Relaxed surfaces of Th2Ir2Pt4Ga (C2/m)

Miller indices refer to the conventional cell with roughly a = 9.7 Å, b = 5.6 Å, c = 6.3 Å, beta = 103.9°. A slab's termination, or an adsorbate's site, needn't be the most stable one. Unless it was free, the lattice is the bulk crystal's, which may come from another functional.

A (001) slab (2 Ga, 4 Ir, 8 Pt and 4 Th atoms), relaxed in r2SCAN:
18
Lattice="5.6107 0 0 2.8054 4.898 0 0 0 25.6256" pbc="T T F"
Pt 1.441 2.253 7.889
Pt 4.169 2.253 7.889
Ir 2.805 4.616 8.071
Th 5.611 4.7 8.842
Ga 5.611 1.528 9.795
Th 2.805 3.186 10.699
Ir 5.611 3.215 11.615
Pt 1.441 0.724 11.709
Pt 4.169 0.724 11.709
Pt 4.169 3.926 13.916
Pt 7.052 3.926 13.916
Ir 5.611 1.435 14.011
Th 2.805 1.464 14.927
Ga 5.611 3.122 15.83
Th 2.805 4.848 16.783
Ir 2.805 0.034 17.554
Pt 1.441 2.397 17.737
Pt 4.169 2.397 17.737

A (001) slab with CH3 added as an adsorbate (1 C, 2 Ga, 3 H, 4 Ir, 8 Pt and 4 Th atoms), relaxed in r2SCAN with the first 12 atoms held:
22
Lattice="5.6107 0 0 2.8054 4.898 0 0 0 25.6256" pbc="T T F"
Pt 1.441 2.253 6.639
Pt 4.169 2.253 6.639
Ir 2.805 4.616 6.821
Th 5.611 4.7 7.592
Ga 5.611 1.528 8.545
Th 2.805 3.186 9.449
Ir 5.611 3.215 10.365
Pt 1.441 0.724 10.459
Pt 4.169 0.724 10.459
Pt 4.169 3.926 12.666
Pt 7.052 3.926 12.666
Ir 5.611 1.435 12.761
Th 2.806 1.461 13.672
Ga 5.611 3.14 14.594
Th 2.809 4.802 15.572
Pt 1.454 2.299 16.475
Pt 4.169 2.305 16.477
Ir 5.628 4.795 16.469
C 2.881 0.077 18.585
H 2.984 1.092 18.968
H 6.517 4.37 18.955
H 4.758 4.546 18.973

A (001) slab with CH3 added as an adsorbate (1 C, 2 Ga, 3 H, 4 Ir, 8 Pt and 4 Th atoms), relaxed in r2SCAN with the first 12 atoms held:
22
Lattice="5.6107 0 0 2.8054 4.898 0 0 0 25.6256" pbc="T T F"
Pt 1.441 2.253 6.639
Pt 4.169 2.253 6.639
Ir 2.805 4.616 6.821
Th 5.611 4.7 7.592
Ga 5.611 1.528 8.545
Th 2.805 3.186 9.449
Ir 5.611 3.215 10.365
Pt 1.441 0.724 10.459
Pt 4.169 0.724 10.459
Pt 4.169 3.926 12.666
Pt 7.052 3.926 12.666
Ir 5.611 1.435 12.761
Th 2.798 1.461 13.641
Ga 5.635 3.105 14.608
Th 8.386 4.877 15.544
Ir 2.688 0.112 16.253
Pt 4.161 2.423 16.485
Pt 1.47 2.493 16.656
C 7.12 3.773 18.364
H 7.969 4.464 18.433
H 6.209 4.325 18.609
H 7.271 2.998 19.123
